Computed properties of Cs2AgCoI2Cl4 (C2/m)

Cs2AgCoI2Cl4 was modelled from Rb2AgCoCl6 (P-3m1; itself a constructed crystal) by replacing Rb by Cs, then replacing 33.3% of the Cl by I in an ordered pattern.

The geometry is from HSE06 (VASP, 450 eV cutoff) under symmetry constraints. Single-point runs followed with rSCAN (GPAW). Values from r2SCAN (VASP) follow a separate relaxation.

Computing times, on virtual CPUs of a shared Intel Xeon server
Method | k-points | One run
HSE06 (VASP) | 3×3×3 | not given
r2SCAN (VASP) | 5×5×4 | not given
rSCAN (GPAW) | 5×5×4 | 19 min on 8 CPUs
mTASK (VASP) | 5×5×4 | not given
M08-SO (VASP) | 3×3×2 | not given
One run is the wall time to compute the 10-atom cell from scratch, at fixed geometry with those k-points, plus any analysis of its bands, orbitals and charges, which differs between methods. Semilocal runs correct the energies, forces and stresses of HSE06 (VASP) for a coarse k-mesh, and a single run's time leaves them out.

The properties listed below are for a state with no moment on Co. Spin-orbit coupling is left out of the properties listed below, though the crystal holds I. The formation energy's elemental references include the I2 molecule. The HSE06 k-mesh is coarse, which can put its gap about 0.05 eV off.

{"space_group": "C2/m (No. 12)", "abc_angstrom": [12.68, 7.827, 7.104], "angles": [90, 97.25, 90], "sites": [["Cl", "8j", 0.0762, 0.2044, 0.3363], ["I", "4i", 0.1664, 0, 0.7681], ["Co", "2c", 0, 0, 0.5], ["Cs", "4i", 0.3313, 0, 0.3075], ["Ag", "2a", 0, 0, 0]]}

Property | Method and value
Band gap (eV) | HSE06 gives 1.92, r2SCAN gives 0.80, rSCAN gives 0.93
Formation energy (eV/atom) | HSE06 gives −1.186, r2SCAN gives −1.258
Volume per atom (Å³) | HSE06 gives 34.97, r2SCAN gives 33.27
Harmonic-mean electron mass (m_e) | HSE06 gives 2.095, r2SCAN gives 1.979
Harmonic-mean hole mass (m_e) | HSE06 gives 3.97

In HSE06 the gap is indirect. M08-SO typically makes a semiconductor's gap 1.7 eV too wide. The hybrid M08-SO in the program VASP disagrees on the band gap, giving 4.55 eV. The machine-learned potential SevenNet-l3i5+D3(BJ) has no result, as it relaxes the crystal to another structure.